Relaxed crystal structures

TiNb2O7 (P1), relaxed in HSE06:
{"group": "P1", "cell": {"a": 7.575, "b": 10.353, "c": 11.253, "alpha": 66.71, "beta": 80.29, "gamma": 79.49}, "sites": [["Ti", "1a", 0, 0, 0], ["Ti", "1a", 0.0903, 0.6442, 0], ["Ti", "1a", 0.3569, 0.2228, 0.3756], ["Ti", "1a", 0.4861, 0.3315, 0.7367], ["Ti", "1a", 0.5919, 0.629, 0.0135], ["Ti", "1a", 0.7967, 0.073, 0.7464], ["Nb", "1a", 0.0442, 0.4885, 0.357], ["Nb", "1a", 0.2993, 0.0718, 0.7384], ["Nb", "1a", 0.3933, 0.6948, 0.7446], ["Nb", "1a", 0.4045, 0.3722, 0.0122], ["Nb", "1a", 0.4255, 0.8651, 0.3723], ["Nb", "1a", 0.5018, 0.9958, 0.0035], ["Nb", "1a", 0.5368, 0.4884, 0.3754], ["Nb", "1a", 0.8523, 0.2132, 0.3892], ["Nb", "1a", 0.8874, 0.7123, 0.7403], ["Nb", "1a", 0.9067, 0.3722, 0.0137], ["Nb", "1a", 0.9308, 0.8576, 0.3576], ["Nb", "1a", 0.9829, 0.3364, 0.7336], ["O", "1a", 0.008, 0.4151, 0.5604], ["O", "1a", 0.0312, 0.1046, 0.7761], ["O", "1a", 0.0493, 0.8207, 0.9896], ["O", "1a", 0.071, 0.5524, 0.1759], ["O", "1a", 0.0921, 0.2689, 0.3761], ["O", "1a", 0.1312, 0.6887, 0.7963], ["O", "1a", 0.1472, 0.4246, 0.9957], ["O", "1a", 0.1903, 0.8535, 0.3779], ["O", "1a", 0.2447, 0.2824, 0.7489], ["O", "1a", 0.2581, 0.0194, 0.9531], ["O", "1a", 0.3024, 0.435, 0.3711], ["O", "1a", 0.3211, 0.1553, 0.5654], ["O", "1a", 0.3412, 0.8852, 0.758], ["O", "1a", 0.3583, 0.6025, 0.9713], ["O", "1a", 0.3826, 0.2914, 0.1864], ["O", "1a", 0.3996, 0.0421, 0.3874], ["O", "1a", 0.4163, 0.7555, 0.572], ["O", "1a", 0.433, 0.485, 0.7894], ["O", "1a", 0.458, 0.2211, 0.9568], ["O", "1a", 0.4687, 0.9508, 0.1775], ["O", "1a", 0.4914, 0.6686, 0.3622], ["O", "1a", 0.509, 0.4101, 0.565], ["O", "1a", 0.5321, 0.1022, 0.7775], ["O", "1a", 0.5488, 0.8169, 0.9935], ["O", "1a", 0.5695, 0.5502, 0.1809], ["O", "1a", 0.5921, 0.2668, 0.3776], ["O", "1a", 0.6311, 0.6889, 0.791], ["O", "1a", 0.6456, 0.4276, 0.9967], ["O", "1a", 0.6929, 0.8452, 0.3788], ["O", "1a", 0.7428, 0.2826, 0.75], ["O", "1a", 0.759, 0.0199, 0.9511], ["O", "1a", 0.8009, 0.438, 0.3713], ["O", "1a", 0.8218, 0.1552, 0.5721], ["O", "1a", 0.8394, 0.892, 0.7566], ["O", "1a", 0.8582, 0.6034, 0.9727], ["O", "1a", 0.8831, 0.2913, 0.1868], ["O", "1a", 0.8952, 0.0367, 0.3873], ["O", "1a", 0.9188, 0.7599, 0.5705], ["O", "1a", 0.9327, 0.4894, 0.7886], ["O", "1a", 0.9564, 0.2223, 0.9566], ["O", "1a", 0.9653, 0.9508, 0.1717], ["O", "1a", 1.0028, 0.6664, 0.3609]]}

TiTa3O6 (R-3), no spin, relaxed in HSE06:
{"group": "R-3", "cell": {"a": 7.896, "c": 14.404}, "sites": [["Ti", "6c", 0, 0, 0.2746], ["Ta", "18f", 0.2157, 0.1939, 0.0774], ["O", "18f", 0.4302, 0.1737, -0.0005], ["O", "18f", 0.026, 0.2068, 0.1737]]}

CuTiNbO5 (P21), relaxed in HSE06:
{"group": "P2_1", "cell": {"a": 6.519, "b": 3.767, "c": 9.052, "beta": 96.37}, "sites": [["Cu", "2a", 0.1787, 0.5, 0.4175], ["Ti", "2a", 0.1863, 0.2587, 0.0741], ["Nb", "2a", 0.7416, 0.2512, 0.2156], ["O", "2a", 0.7276, 0.2214, 0.4092], ["O", "2a", 0.0655, 0.2703, 0.2473], ["O", "2a", 0.4527, 0.2628, 0.1435], ["O", "2a", 0.8556, 0.2581, 0.9834], ["O", "2a", 0.7616, 0.757, 0.1558]]}

CaCuTiNbO6 (R3), relaxed in HSE06:
{"group": "R3", "cell": {"a": 5.342, "c": 13.76}, "sites": [["Nb", "3a", 0, 0, 0], ["Ti", "3a", 0, 0, 0.5021], ["Cu", "3a", 0, 0, 0.2452], ["Ca", "3a", 0, 0, 0.765], ["O", "9b", 0.0906, 0.3367, 0.07], ["O", "9b", 0.6645, 0.9292, 0.5675]]}

Cu2Ti5Nb4O21 (C2), relaxed in HSE06:
{"group": "C2", "cell": {"a": 20.804, "b": 3.769, "c": 12.005, "beta": 120.93}, "sites": [["Ti", "2a", 0, 0.965, 0], ["Nb", "4c", 0.1822, 0.0188, -0.0009], ["Nb", "4c", 0.128, 0.0173, 0.3792], ["Ti", "4c", 0.3016, 0.0184, 0.3573], ["Ti", "4c", 0.9268, 0.0178, 0.3818], ["Cu", "4c", 0.964, 0.0414, 0.196], ["O", "2a", 0, 0.5188, 0], ["O", "4c", 0.1001, 0.0138, 0.0155], ["O", "4c", 0.0565, 0.0135, 0.2031], ["O", "4c", 0.2088, 0.5193, 0.0014], ["O", "4c", 0.1307, 0.5175, 0.4238], ["O", "4c", 0.3264, 0.5181, 0.4062], ["O", "4c", 0.9011, 0.5186, 0.3756], ["O", "4c", 0.8721, 0.0216, 0.193], ["O", "4c", 0.2496, 0.0201, 0.1896], ["O", "4c", 0.2136, 0.0174, 0.3783], ["O", "4c", 0.0244, 0.0177, 0.4245]]}

CuTi6Nb3O20 (C2), relaxed in HSE06:
{"group": "C2", "cell": {"a": 5.382, "b": 27.199, "c": 5.566, "beta": 118.85}, "sites": [["Cu", "2a", 0, 0, 0], ["Ti", "2a", 0, 0.2073, 0], ["Ti", "2a", 0, 0.4014, 0], ["Ti", "2a", 0, 0.8039, 0], ["Ti", "2b", 0, 0.2527, 0.5], ["Ti", "2b", 0, 0.6564, 0.5], ["Ti", "2b", 0, 0.8485, 0.5], ["Nb", "2a", 0, 0.606, 0], ["Nb", "2b", 0, 0.0492, 0.5], ["Nb", "2b", 0, 0.4486, 0.5], ["O", "4c", 0.1954, 0.4459, 0.9015], ["O", "4c", 0.2024, 0.0597, 0.9014], ["O", "4c", 0.2021, 0.6571, 0.9058], ["O", "4c", 0.2035, 0.2052, 0.4089], ["O", "4c", 0.2035, 0.6071, 0.4195], ["O", "4c", 0.2041, 0.8495, 0.906], ["O", "4c", 0.2047, 0.2533, 0.9093], ["O", "4c", 0.2072, 0.8018, 0.4097], ["O", "4c", 0.2177, 0.3995, 0.4212], ["O", "4c", 0.241, 0.0029, 0.477]]}

AgTi6Nb3O20 (C2), relaxed in HSE06:
{"group": "C2", "cell": {"a": 5.393, "b": 27.623, "c": 5.589, "beta": 118.89}, "sites": [["Ag", "2a", 0, 0.002, 0], ["Ti", "2a", 0, 0.2091, 0], ["Ti", "2a", 0, 0.3978, 0], ["Ti", "2a", 0, 0.8031, 0], ["Ti", "2b", 0, 0.2526, 0.5], ["Ti", "2b", 0, 0.6569, 0.5], ["Ti", "2b", 0, 0.8472, 0.5], ["Nb", "2a", 0, 0.6104, 0], ["Nb", "2b", 0, 0.0488, 0.5], ["Nb", "2b", 0, 0.4464, 0.5], ["O", "4c", 0.1933, 0.4404, 0.8949], ["O", "4c", 0.196, 0.0655, 0.8886], ["O", "4c", 0.2006, 0.6597, 0.9059], ["O", "4c", 0.2006, 0.2066, 0.4061], ["O", "4c", 0.1981, 0.6095, 0.4202], ["O", "4c", 0.2064, 0.8479, 0.9039], ["O", "4c", 0.2061, 0.254, 0.9101], ["O", "4c", 0.2075, 0.8018, 0.4082], ["O", "4c", 0.2237, 0.3985, 0.4271], ["O", "4c", 0.2567, 0.0031, 0.5085]]}

CuTi6Nb3O20 (P2/c), no spin, relaxed in HSE06:
{"group": "P2/c", "cell": {"a": 4.599, "b": 28.242, "c": 4.933, "beta": 89.64}, "sites": [["Ti", "2e", 0, 0.0343, 0.25], ["Cu", "2e", 0, 0.2392, 0.25], ["Ti", "2e", 0, 0.4379, 0.25], ["Ti", "2e", 0, 0.6298, 0.25], ["Nb", "2e", 0, 0.8366, 0.25], ["Ti", "2f", 0.5, 0.1308, 0.25], ["Nb", "2f", 0.5, 0.3361, 0.25], ["Ti", "2f", 0.5, 0.5336, 0.25], ["Nb", "2f", 0.5, 0.7369, 0.25], ["Ti", "2f", 0.5, 0.9381, 0.25], ["O", "4g", 0.2742, 0.0724, 0.4207], ["O", "4g", 0.2947, 0.2841, 0.4343], ["O", "4g", 0.2735, 0.4769, 0.4201], ["O", "4g", 0.2569, 0.6706, 0.4202], ["O", "4g", 0.2684, 0.8795, 0.4191], ["O", "4g", 0.2426, 0.1686, 0.4271], ["O", "4g", 0.2242, 0.381, 0.4182], ["O", "4g", 0.228, 0.5731, 0.4194], ["O", "4g", 0.2349, 0.7787, 0.3952], ["O", "4g", 0.2264, 0.9767, 0.4182]]}

CuTiNbO5 (P21/c), no spin, relaxed in HSE06:
{"group": "P2_1/c", "cell": {"a": 13.075, "b": 5.541, "c": 5.451, "beta": 91.54}, "sites": [["Cu", "4e", 0.4845, 0.3775, 0.2679], ["Ti", "4e", 0.0884, 0.8972, 0.3736], ["Nb", "4e", 0.2781, 0.4169, 0.6115], ["O", "4e", 0.0169, 0.8766, 0.6847], ["O", "4e", 0.1648, 0.8611, 0.0599], ["O", "4e", 0.1902, 0.3728, 0.9198], ["O", "4e", 0.3428, 0.3628, 0.295], ["O", "4e", 0.3765, 0.8874, 0.2223]]}

Cu2Ti3Nb2O12 (P-1), relaxed in HSE06:
{"group": "P-1", "cell": {"a": 15.734, "b": 5.52, "c": 5.475, "alpha": 90.09, "beta": 86.22, "gamma": 79.46}, "sites": [["Cu", "2i", 0.4868, 0.8748, 0.7717], ["Cu", "2i", 0.4895, 0.6305, 0.2805], ["Ti", "2i", -0.0009, 0.1385, 0.7409], ["Ti", "2i", 0.1559, 0.2667, 0.4605], ["Ti", "2i", 0.3177, 0.6695, 0.6585], ["Nb", "2i", 0.1539, 0.5642, 0.9509], ["Nb", "2i", 0.3185, -0.0033, 0.1586], ["O", "2i", 0.0611, 0.0916, 0.4198], ["O", "2i", 0.0611, 0.8432, 0.9202], ["O", "2i", 0.0869, 0.5821, 0.2835], ["O", "2i", 0.0897, 0.3223, 0.7819], ["O", "2i", 0.216, 0.5004, 0.6238], ["O", "2i", 0.2154, 0.2723, 0.1285], ["O", "2i", 0.2368, 0.0012, 0.4847], ["O", "2i", 0.2386, 0.7492, 0.9874], ["O", "2i", 0.3672, 0.92, 0.8288], ["O", "2i", 0.3691, 0.7034, 0.333], ["O", "2i", 0.393, 0.4326, 0.7463], ["O", "2i", 0.3953, 0.1702, 0.247]]}

Cu2Ti3Nb2O12 (P-1), relaxed in HSE06:
{"group": "P-1", "cell": {"a": 31.443, "b": 5.52, "c": 5.467, "alpha": 90.03, "beta": 86.37, "gamma": 79.63}, "sites": [["Cu", "2i", 0.4932, 0.8766, 0.7682], ["Cu", "2i", 0.4945, 0.6284, 0.2803], ["Cu", "2i", 0.0063, 0.1149, 0.2275], ["Cu", "2i", 0.0069, 0.3702, 0.7279], ["Ti", "2i", 0.4087, 0.6666, 0.6592], ["Ti", "2i", 0.3301, 0.2727, 0.4517], ["Ti", "2i", 0.3307, 0.5604, 0.9512], ["Ti", "2i", 0.2522, 0.8393, 0.2448], ["Ti", "2i", 0.1741, 0.7165, 0.5314], ["Ti", "2i", 0.1745, 0.4257, 0.04], ["Nb", "2i", 0.4093, 0.9934, 0.1558], ["Nb", "2i", 0.2517, 0.1299, 0.7418], ["Nb", "2i", 0.0944, 0.9868, 0.8403], ["Nb", "2i", 0.0936, 0.3196, 0.3384], ["O", "2i", 0.2808, 0.0843, 0.4115], ["O", "2i", 0.2808, 0.8378, 0.9157], ["O", "2i", 0.294, 0.5762, 0.2784], ["O", "2i", 0.2942, 0.3197, 0.7796], ["O", "2i", 0.3579, 0.4974, 0.6275], ["O", "2i", 0.3586, 0.2735, 0.125], ["O", "2i", 0.3683, 0.0017, 0.4826], ["O", "2i", 0.369, 0.7492, 0.9884], ["O", "2i", 0.4335, 0.9191, 0.8261], ["O", "2i", 0.4341, 0.7001, 0.3329], ["O", "2i", 0.4467, 0.4319, 0.748], ["O", "2i", 0.448, 0.165, 0.2468], ["O", "2i", 0.2193, 0.8939, 0.5719], ["O", "2i", 0.2181, 0.1508, 0.0745], ["O", "2i", 0.2049, 0.4121, 0.711], ["O", "2i", 0.2052, 0.6612, 0.2114], ["O", "2i", 0.1417, 0.4931, 0.3673], ["O", "2i", 0.1423, 0.7151, 0.8657], ["O", "2i", 0.1315, 0.9918, 0.511], ["O", "2i", 0.1308, 0.239, 0.0131], ["O", "2i", 0.0664, 0.0673, 0.1702], ["O", "2i", 0.0668, 0.2943, 0.6694], ["O", "2i", 0.052, 0.5596, 0.2507], ["O", "2i", 0.0526, 0.8338, 0.7522]]}

Cu2Ti3Nb2O12 (P-1), no spin, relaxed in HSE06:
{"group": "P-1", "cell": {"a": 31.43, "b": 5.513, "c": 5.469, "alpha": 89.95, "beta": 86.43, "gamma": 79.66}, "sites": [["Cu", "2i", 0.2449, 0.8779, 0.7748], ["Cu", "2i", 0.2443, 0.6271, 0.2829], ["Cu", "2i", 0.2582, 0.1162, 0.234], ["Cu", "2i", 0.2567, 0.3697, 0.7293], ["Ti", "2i", 0.0811, 0.275, 0.4597], ["Ti", "2i", 0.0816, 0.5651, 0.9531], ["Ti", "2i", 0.1599, 0.6702, 0.6652], ["Ti", "2i", 0.4255, 0.7207, 0.5421], ["Ti", "2i", 0.4254, 0.4321, 0.0418], ["Ti", "2i", 0.5, 0.8623, 0.2498], ["Nb", "2i", -0.0002, 0.1509, 0.7494], ["Nb", "2i", 0.1601, 0.9979, 0.1593], ["Nb", "2i", 0.345, 0.9919, 0.8448], ["Nb", "2i", 0.3452, 0.3234, 0.3456], ["O", "2i", 0.0312, 0.0936, 0.4189], ["O", "2i", 0.0318, 0.8455, 0.9195], ["O", "2i", 0.0451, 0.5798, 0.2832], ["O", "2i", 0.0447, 0.3294, 0.7841], ["O", "2i", 0.1091, 0.5004, 0.6328], ["O", "2i", 0.1095, 0.2779, 0.1309], ["O", "2i", 0.1192, 0.0049, 0.4891], ["O", "2i", 0.12, 0.7543, 0.9918], ["O", "2i", 0.185, 0.922, 0.8315], ["O", "2i", 0.1843, 0.7027, 0.3373], ["O", "2i", 0.1979, 0.4348, 0.7542], ["O", "2i", 0.1993, 0.1663, 0.2516], ["O", "2i", 0.4697, 0.9048, 0.5795], ["O", "2i", 0.4696, 0.1569, 0.0793], ["O", "2i", 0.4559, 0.4178, 0.7179], ["O", "2i", 0.4559, 0.6723, 0.2184], ["O", "2i", 0.3931, 0.4977, 0.3734], ["O", "2i", 0.3934, 0.7215, 0.8732], ["O", "2i", 0.3823, 0.9973, 0.5185], ["O", "2i", 0.3821, 0.2457, 0.0176], ["O", "2i", 0.3181, 0.0702, 0.1756], ["O", "2i", 0.317, 0.2971, 0.6742], ["O", "2i", 0.3032, 0.5622, 0.2582], ["O", "2i", 0.3038, 0.8339, 0.7576]]}

Cu2Ti3Nb2O12 (P21/c), no spin, relaxed in HSE06:
{"group": "P2_1/c", "cell": {"a": 30.808, "b": 5.484, "c": 5.459, "beta": 86.32}, "sites": [["Cu", "4e", 0.3555, 0.3778, 0.5766], ["Cu", "4e", 0.3688, 0.8767, 0.5349], ["Ti", "4e", 0.0373, 0.8789, 0.3537], ["Ti", "4e", 0.1119, 0.3825, 0.5607], ["Ti", "4e", 0.1869, 0.8933, 0.7687], ["Nb", "4e", 0.2677, 0.4162, 0.9651], ["Nb", "4e", 0.4565, 0.9225, 0.1521], ["O", "4e", 0.0066, 0.8763, 0.6813], ["O", "4e", 0.0681, 0.8752, 0.0245], ["O", "4e", 0.0811, 0.3764, 0.8862], ["O", "4e", 0.1424, 0.3754, 0.2284], ["O", "4e", 0.1562, 0.878, 0.0916], ["O", "4e", 0.2194, 0.8608, 0.4368], ["O", "4e", 0.2303, 0.3731, 0.2916], ["O", "4e", 0.2953, 0.365, 0.6341], ["O", "4e", 0.3097, 0.8863, 0.5538], ["O", "4e", 0.4147, 0.3825, 0.5567], ["O", "4e", 0.4291, 0.8627, 0.4805], ["O", "4e", 0.4954, 0.8564, 0.8282]]}

Cu2Ti3Nb2O12 (P21/c), relaxed in HSE06:
{"group": "P2_1/c", "cell": {"a": 30.808, "b": 5.484, "c": 5.459, "beta": 86.32}, "sites": [["Cu", "4e", 0.3555, 0.3778, 0.5767], ["Cu", "4e", 0.3688, 0.8767, 0.5349], ["Ti", "4e", 0.0373, 0.8788, 0.3537], ["Ti", "4e", 0.1119, 0.3824, 0.5608], ["Ti", "4e", 0.1869, 0.8932, 0.7688], ["Nb", "4e", 0.2677, 0.4162, 0.9652], ["Nb", "4e", 0.4565, 0.9225, 0.1522], ["O", "4e", 0.0066, 0.8763, 0.6813], ["O", "4e", 0.0681, 0.8752, 0.0245], ["O", "4e", 0.0811, 0.3764, 0.8862], ["O", "4e", 0.1424, 0.3754, 0.2285], ["O", "4e", 0.1562, 0.878, 0.0917], ["O", "4e", 0.2194, 0.8608, 0.4368], ["O", "4e", 0.2303, 0.3731, 0.2917], ["O", "4e", 0.2953, 0.365, 0.6342], ["O", "4e", 0.3097, 0.8863, 0.5539], ["O", "4e", 0.4147, 0.3825, 0.5567], ["O", "4e", 0.4291, 0.8627, 0.4805], ["O", "4e", 0.4954, 0.8564, 0.8282]]}

Cu2Ti3Nb2O12 (C2), relaxed in HSE06:
{"group": "C2", "cell": {"a": 10.395, "b": 3.774, "c": 24.514, "beta": 98.66}, "sites": [["Cu", "4c", 0.7444, 0.2563, 0.3314], ["Cu", "4c", 0.0289, 0.75, 0.3842], ["Ti", "4c", 0.7409, -0.0089, 0.0905], ["Ti", "4c", 0.9419, 0.4919, 0.0534], ["Ti", "4c", 0.1311, 0.4962, 0.1959], ["Nb", "4c", 0.929, -0.0013, 0.2464], ["Nb", "4c", 0.849, 0.5101, 0.4673], ["O", "4c", 0.5705, -0.0014, 0.1192], ["O", "4c", 0.9067, -0.0079, 0.0606], ["O", "4c", 0.1112, 0.4905, 0.0243], ["O", "4c", 0.7756, 0.4912, 0.0834], ["O", "4c", 0.7542, 0.017, 0.2655], ["O", "4c", 0.0923, -0.0012, 0.2049], ["O", "4c", 0.2925, 0.4844, 0.1686], ["O", "4c", 0.9597, 0.496, 0.23], ["O", "4c", 0.0065, -0.0303, 0.3162], ["O", "4c", 0.763, 0.4823, 0.3989], ["O", "4c", 0.0194, 0.5126, 0.4505], ["O", "4c", 0.8158, 0.007, 0.4857]]}

Cu2Ti3Nb2O12 (C2), relaxed in HSE06:
{"group": "C2", "cell": {"a": 84.434, "b": 3.756, "c": 6.521, "beta": 97.77}, "sites": [["Cu", "4c", 0.0795, 0.5083, 0.121], ["Cu", "4c", 0.0975, 0, 0.7724], ["Cu", "4c", 0.1873, 0.4983, 0.1588], ["Cu", "4c", 0.205, -0.0016, 0.8073], ["Ti", "4c", 0.0142, 0.7733, 0.1802], ["Ti", "4c", 0.0268, 0.7691, 0.7277], ["Ti", "4c", 0.0424, 0.2737, 0.1213], ["Ti", "4c", 0.1343, 0.757, 0.7771], ["Ti", "4c", 0.1504, 0.2571, 0.155], ["Ti", "4c", 0.242, 0.7567, 0.8112], ["Nb", "4c", 0.0581, 0.2599, 0.68], ["Nb", "4c", 0.1191, 0.7498, 0.2172], ["Nb", "4c", 0.1656, 0.2495, 0.715], ["Nb", "4c", 0.2268, 0.7492, 0.2512], ["O", "4c", 0.008, 0.7716, 0.8511], ["O", "4c", 0.0189, 0.7715, 0.4655], ["O", "4c", 0.0364, 0.7737, 0.0734], ["O", "4c", 0.019, 0.2731, 0.1634], ["O", "4c", 0.0788, 0.2226, 0.672], ["O", "4c", 0.0611, 0.2869, -0.0024], ["O", "4c", 0.0506, 0.2774, 0.3855], ["O", "4c", 0.0327, 0.2687, 0.7766], ["O", "4c", 0.0511, 0.7678, 0.6903], ["O", "4c", 0.0983, 0.7212, 0.2242], ["O", "4c", 0.1157, 0.7687, 0.8923], ["O", "4c", 0.1268, 0.7612, 0.5087], ["O", "4c", 0.1441, 0.7566, 0.1109], ["O", "4c", 0.1256, 0.2556, 0.1993], ["O", "4c", 0.1864, 0.22, 0.7076], ["O", "4c", 0.169, 0.2685, 0.0398], ["O", "4c", 0.1578, 0.2612, 0.4235], ["O", "4c", 0.1406, 0.2565, 0.8212], ["O", "4c", 0.1591, 0.7553, 0.7327], ["O", "4c", 0.2059, 0.7197, 0.2586], ["O", "4c", 0.2234, 0.7682, 0.9263], ["O", "4c", 0.2345, 0.7609, 0.5426], ["O", "4c", 0.2518, 0.7562, 0.1448], ["O", "4c", 0.2333, 0.255, 0.2333]]}
